Relaxed surfaces of MnHfLi2O4 (P4122)

Miller indices refer to the conventional cell with roughly a = 6.0 Å, c = 9.2 Å. A slab's termination, or an adsorbate's site, needn't be the most stable one. Unless it was free, the lattice is the bulk crystal's, which may come from another functional.

A (001) slab (16 Hf, 32 Li, 16 Mn and 64 O atoms), relaxed in r2SCAN+U:
128
Lattice="8.5381 0 0 0 8.5381 0 0 0 31.2339" pbc="T T F"
Mn 1.013 1.058 7.612
O 5.331 3.116 7.574
O 1.063 3.283 7.578
Mn 5.282 5.327 7.612
O 1.062 7.385 7.574
O 5.332 7.552 7.578
Hf 5.39 1.066 7.728
O 7.424 1.072 7.716
Li 3.214 3.228 7.733
Li 7.488 3.175 7.711
Hf 1.121 5.335 7.728
O 3.155 5.341 7.716
Li 3.219 7.444 7.711
Li 7.484 7.497 7.733
O 3.258 1.047 7.83
O 7.527 5.316 7.83
O 5.28 1.069 9.713
Li 1.049 3.172 9.723
O 1.011 5.338 9.713
Li 5.318 7.441 9.723
O 1.116 1.066 9.806
Li 5.306 3.232 9.757
O 5.385 5.335 9.806
Li 1.037 7.501 9.757
Mn 7.542 1.006 9.934
Hf 3.116 1.119 9.925
Mn 3.273 5.275 9.934
Hf 7.385 5.388 9.925
O 3.195 3.142 9.992
O 7.464 7.411 9.992
O 7.488 3.266 10.098
O 3.219 7.535 10.098
O 3.22 1.003 12.018
O 7.489 5.272 12.018
O 7.466 1.121 12.128
O 3.197 5.39 12.128
Hf 7.422 3.147 12.197
Mn 3.257 3.252 12.195
Hf 3.153 7.416 12.197
Mn 7.526 7.521 12.195
Li 1.037 1.03 12.28
Li 5.339 1.078 12.299
O 5.398 3.192 12.312
Li 1.07 5.347 12.299
Li 5.306 5.299 12.28
O 1.129 7.461 12.312
O 1.004 3.216 12.403
O 5.273 7.485 12.403
O 7.537 3.216 14.311
O 3.268 7.485 14.311
O 3.148 3.192 14.422
O 7.417 7.461 14.422
Li 7.501 1.038 14.505
O 1.079 1.121 14.544
Li 3.196 1.068 14.512
Hf 1.122 3.147 14.483
Mn 5.287 3.254 14.485
Li 3.232 5.307 14.505
Li 7.465 5.337 14.512
O 5.348 5.39 14.544
Hf 5.391 7.416 14.483
Mn 1.017 7.523 14.485
O 5.321 1.002 14.644
O 1.052 5.271 14.644
O 1.052 3.267 16.59
O 5.321 7.536 16.59
Mn 1.017 1.015 16.749
O 5.348 3.148 16.69
Li 3.232 3.231 16.729
Li 7.465 3.201 16.722
Mn 5.287 5.284 16.749
O 1.079 7.417 16.69
Li 3.196 7.47 16.722
Li 7.501 7.5 16.729
Hf 5.391 1.122 16.751
O 7.417 1.077 16.811
O 3.148 5.346 16.811
Hf 1.122 5.391 16.751
O 3.268 1.053 16.923
O 7.537 5.322 16.923
O 5.273 1.053 18.83
O 1.004 5.322 18.83
O 1.129 1.077 18.922
Li 1.07 3.191 18.935
O 5.398 5.346 18.922
Li 5.339 7.46 18.935
Mn 7.526 1.017 19.038
Hf 3.153 1.122 19.037
Li 5.306 3.239 18.954
Mn 3.257 5.286 19.038
Hf 7.422 5.391 19.037
Li 1.037 7.508 18.954
O 3.197 3.148 19.106
O 7.466 7.417 19.106
O 7.489 3.266 19.216
O 3.22 7.535 19.216
O 3.219 1.003 21.136
O 7.488 5.272 21.136
O 7.464 1.127 21.242
O 3.195 5.396 21.242
Hf 7.385 3.15 21.309
Mn 3.273 3.263 21.3
Hf 3.116 7.419 21.309
Mn 7.542 7.532 21.3
O 5.385 3.203 21.428
O 1.116 7.472 21.428
Li 1.037 1.037 21.477
Li 5.318 1.097 21.511
O 1.011 3.2 21.521
Li 5.306 5.306 21.477
Li 1.049 5.366 21.511
O 5.28 7.469 21.521
O 7.527 3.222 23.404
O 3.258 7.491 23.404
Li 7.484 1.041 23.501
Li 3.219 1.094 23.523
Hf 1.121 3.203 23.506
O 3.155 3.197 23.518
Li 3.214 5.31 23.501
Li 7.488 5.363 23.523
Hf 5.39 7.472 23.506
O 7.424 7.466 23.518
Mn 5.282 3.211 23.622
Mn 1.013 7.48 23.622
O 5.332 0.987 23.656
O 1.062 1.153 23.659
O 1.063 5.256 23.656
O 5.331 5.422 23.659

A (110) slab (16 Hf, 32 Li, 16 Mn and 64 O atoms), relaxed in r2SCAN+U:
128
Lattice="8.5381 0 0 0 9.0803 0 0 0 30.0695" pbc="T T F"
Mn 3.234 4.512 7.517
O 5.425 4.697 7.511
O 0.981 4.753 7.47
O 7.558 6.599 7.47
O 3.113 6.656 7.51
Mn 5.304 6.84 7.518
Li 3.191 0.108 7.558
Li 7.507 0.258 7.589
Li 1.03 2.007 7.588
Li 5.348 2.159 7.557
O 3.211 2.393 7.623
O 7.486 2.437 7.557
O 1.052 8.915 7.557
O 5.327 8.958 7.624
Hf 7.456 4.452 7.683
Hf 1.082 6.899 7.683
Hf 3.162 2.289 9.618
O 7.461 4.529 9.631
O 1.078 6.822 9.631
Hf 5.376 9.062 9.619
O 7.409 0.053 9.715
O 3.259 0.195 9.711
O 5.279 2.075 9.711
O 1.129 2.217 9.715
Li 1.071 4.553 9.718
Li 5.321 4.679 9.666
Li 3.216 6.674 9.669
Li 7.468 6.799 9.718
Mn 1.018 0.025 9.754
Mn 7.52 2.245 9.753
O 3.223 4.41 9.754
O 5.315 6.94 9.755
Li 1.046 2.322 11.79
Li 5.34 2.288 11.815
O 3.229 2.46 11.773
Mn 7.521 4.549 11.795
O 1.124 4.608 11.838
O 5.275 4.713 11.818
O 3.263 6.637 11.818
O 7.414 6.743 11.838
Mn 1.017 6.802 11.795
O 5.309 8.89 11.774
Li 7.492 9.029 11.79
Li 3.199 9.068 11.816
O 7.461 2.374 11.881
Hf 3.155 4.535 11.898
Hf 5.383 6.815 11.899
O 1.078 8.977 11.881
Hf 7.418 2.273 13.904
O 3.19 4.483 13.92
O 5.348 6.867 13.921
Hf 1.12 9.078 13.904
Mn 5.281 0.003 14.011
O 3.144 0.065 13.957
O 7.534 0.176 13.97
O 1.005 2.095 13.971
O 5.394 2.206 13.957
Mn 3.257 2.268 14.011
O 7.492 4.375 14.039
Li 5.311 4.547 14.008
Li 1.073 4.554 13.975
Li 3.227 6.802 14.008
Li 7.465 6.793 13.975
O 1.046 6.976 14.039
O 7.492 2.436 16.031
O 1.046 8.915 16.031
Li 3.227 0.007 16.062
Li 7.465 0.014 16.094
Li 1.073 2.253 16.095
O 3.19 2.327 16.149
Li 5.311 2.262 16.062
Mn 3.257 4.543 16.059
O 5.394 4.605 16.113
O 1.005 4.716 16.099
O 7.534 6.635 16.099
O 3.144 6.746 16.113
Mn 5.281 6.808 16.058
O 5.348 9.024 16.149
Hf 7.418 4.538 16.165
Hf 1.12 6.813 16.165
O 7.414 0.068 18.231
O 1.124 2.203 18.231
Hf 3.155 2.275 18.171
O 7.461 4.437 18.188
O 1.077 6.914 18.188
Hf 5.383 9.075 18.171
Mn 1.017 0.009 18.275
O 3.263 0.172 18.252
O 5.275 2.097 18.252
Mn 7.521 2.261 18.274
O 3.229 4.35 18.296
Li 1.046 4.489 18.279
Li 5.339 4.527 18.254
Li 3.199 6.828 18.255
Li 7.492 6.862 18.279
O 5.309 7 18.296
O 3.224 2.4 20.315
Mn 7.52 4.565 20.316
Mn 1.018 6.785 20.317
O 5.315 8.951 20.315
Li 7.467 0.013 20.352
Li 3.217 0.139 20.404
Li 5.322 2.134 20.401
Li 1.07 2.258 20.351
O 7.46 2.282 20.438
O 1.129 4.593 20.354
O 5.279 4.735 20.358
O 3.259 6.616 20.358
O 7.409 6.758 20.354
O 1.077 9.069 20.438
Hf 3.162 4.522 20.451
Hf 5.376 6.829 20.452
Hf 7.456 2.359 22.386
O 3.211 4.418 22.445
O 5.327 6.933 22.446
Hf 1.082 8.992 22.386
O 7.486 4.375 22.512
Li 5.347 4.648 22.512
Li 1.031 4.798 22.481
Li 7.508 6.548 22.482
Li 3.19 6.7 22.512
O 1.052 6.977 22.512
O 3.113 0.157 22.559
O 7.557 0.213 22.599
O 0.98 2.059 22.599
O 5.425 2.116 22.559
Mn 3.234 2.3 22.552
Mn 5.304 9.052 22.552

A (111) slab (24 Hf, 48 Li, 24 Mn and 96 O atoms), relaxed in r2SCAN+U:
192
Lattice="8.5381 0 0 0 20.0675 0 0 0 25.6734" pbc="T T F"
O 7.487 0.08 7.635
O 5.358 5.112 7.618
O 3.218 10.114 7.635
O 1.089 15.146 7.618
O 3.192 0.036 7.671
Li 1.043 0.111 7.695
Li 5.331 0.088 7.706
O 1.03 5.053 7.694
Li 3.425 5.108 7.681
Li 7.28 5.159 7.729
Li 1.063 10.121 7.706
Li 5.312 10.144 7.695
O 7.461 10.069 7.671
O 5.299 15.087 7.694
Li 7.694 15.142 7.681
Li 3.011 15.192 7.729
Mn 3.295 1.862 8.52
Mn 5.275 6.84 8.53
Mn 7.564 11.895 8.52
Mn 1.006 16.874 8.53
O 0.974 1.943 8.579
O 5.391 1.872 8.61
Hf 1.121 6.79 8.644
O 3.119 6.897 8.581
O 7.577 7.006 8.612
O 1.122 11.906 8.61
O 5.243 11.976 8.579
Hf 5.39 16.824 8.644
O 7.388 16.931 8.581
O 3.308 17.04 8.612
Hf 7.391 1.729 8.671
Hf 3.122 11.763 8.671
O 3.142 3.784 9.308
O 7.543 3.769 9.268
Mn 5.308 3.971 9.274
O 1.007 8.794 9.275
O 5.396 8.819 9.329
Hf 7.425 8.969 9.307
O 3.274 13.803 9.268
O 7.411 13.818 9.308
Mn 1.038 14.004 9.274
O 5.276 18.828 9.275
O 1.127 18.852 9.329
Hf 3.156 19.003 9.307
Hf 1.1 3.822 9.369
Mn 3.263 8.876 9.387
Hf 5.369 13.855 9.369
Mn 7.532 18.909 9.387
O 1.073 5.816 10.334
O 5.342 15.85 10.334
O 3.195 0.768 10.432
O 7.459 0.963 10.446
O 7.464 10.802 10.432
O 3.19 10.997 10.446
Li 1.072 1.032 10.541
Li 5.291 1.111 10.529
O 5.339 5.956 10.501
Li 3.272 6.078 10.482
Li 7.429 6.097 10.524
Li 1.021 11.145 10.529
Li 5.341 11.066 10.54
O 1.07 15.989 10.501
Li 3.16 16.131 10.524
Li 7.541 16.112 10.482
O 1.086 3.098 11.316
Li 5.297 7.967 11.283
O 5.355 13.132 11.316
Li 1.028 18 11.283
Li 3.184 3.021 11.361
Li 7.509 3.032 11.432
O 7.51 8.191 11.377
Li 3.24 13.066 11.432
Li 7.453 13.054 11.361
O 3.241 18.225 11.377
O 5.304 3.113 11.507
O 3.177 8.061 11.456
Li 1.096 8.2 11.477
O 1.035 13.147 11.507
O 7.447 18.095 11.456
Li 5.365 18.234 11.477
Mn 7.536 0.036 12.338
Hf 5.38 5.051 12.288
Mn 3.267 10.07 12.338
Hf 1.111 15.085 12.288
O 1.121 0.091 12.392
O 5.268 0.183 12.391
Mn 1.026 4.986 12.403
O 7.415 5.086 12.354
O 3.26 5.196 12.426
Hf 7.409 10.017 12.389
O 5.39 10.125 12.392
O 0.999 10.216 12.391
Mn 5.295 15.02 12.403
O 3.146 15.12 12.354
O 7.529 15.23 12.426
Hf 3.14 20.05 12.389
O 3.26 1.919 13.248
O 7.529 11.953 13.248
O 7.415 2.029 13.319
Mn 1.026 2.129 13.27
O 5.268 6.932 13.282
O 1.121 7.024 13.282
Hf 3.14 7.132 13.284
Mn 7.536 7.079 13.335
O 3.146 12.063 13.319
Mn 5.295 12.163 13.27
O 0.999 16.966 13.282
Mn 3.267 17.113 13.335
O 5.39 17.058 13.282
Hf 7.409 17.166 13.284
Hf 5.38 2.064 13.385
Hf 1.111 12.098 13.385
O 5.304 4.002 14.166
Li 7.509 4.083 14.242
Li 5.365 8.949 14.196
O 7.447 9.088 14.217
O 1.035 14.035 14.166
Li 3.24 14.117 14.242
Li 1.096 18.982 14.196
O 3.177 19.122 14.217
Li 3.184 4.095 14.313
O 3.241 8.958 14.296
Li 7.453 14.128 14.313
O 7.51 18.992 14.296
O 1.086 4.017 14.358
Li 1.028 9.182 14.39
O 5.355 14.051 14.358
Li 5.297 19.216 14.39
Li 7.429 1.018 15.149
Li 5.29 6.004 15.145
Li 1.072 6.083 15.133
Li 3.16 11.052 15.149
Li 1.022 16.038 15.145
Li 5.341 16.117 15.133
Li 3.272 1.037 15.191
O 5.339 1.16 15.172
O 7.459 6.152 15.228
O 3.195 6.347 15.242
Li 7.541 11.071 15.191
O 1.07 11.193 15.172
O 3.19 16.186 15.228
O 7.464 16.381 15.242
O 1.073 1.299 15.339
O 5.342 11.333 15.339
Hf 1.1 3.294 16.305
O 1.127 8.33 16.344
Mn 7.532 8.273 16.286
Hf 5.369 13.327 16.305
Mn 3.263 18.307 16.286
O 5.396 18.364 16.344
Mn 5.308 3.144 16.4
O 3.142 3.331 16.365
O 7.543 3.346 16.406
Hf 3.156 8.18 16.367
O 5.276 8.355 16.399
Mn 1.038 13.178 16.4
O 3.274 13.38 16.406
O 7.411 13.365 16.365
Hf 7.425 18.214 16.367
O 1.007 18.388 16.399
Hf 1.121 0.325 17.03
Hf 7.391 5.386 17.003
Hf 5.39 10.359 17.03
Hf 3.122 15.42 17.003
O 7.577 0.109 17.061
O 3.119 0.218 17.093
Mn 5.275 0.275 17.144
O 0.974 5.173 17.094
O 5.391 5.243 17.064
O 3.308 10.143 17.061
Mn 1.006 10.309 17.144
O 7.388 10.252 17.093
O 5.243 15.206 17.094
O 1.122 15.277 17.064
Mn 3.295 5.254 17.153
Mn 7.564 15.287 17.153
Li 7.28 1.957 17.945
Li 3.011 11.99 17.945
Li 3.425 2.007 17.992
O 1.03 2.062 17.979
Li 1.043 7.005 17.978
Li 5.332 7.028 17.967
O 7.487 7.035 18.038
O 3.192 7.08 18.002
Li 7.694 12.041 17.992
O 5.299 12.096 17.979
Li 5.312 17.038 17.978
Li 1.062 17.061 17.967
O 3.218 17.069 18.038
O 7.461 17.113 18.002
O 5.358 2.003 18.056
O 1.088 12.036 18.055
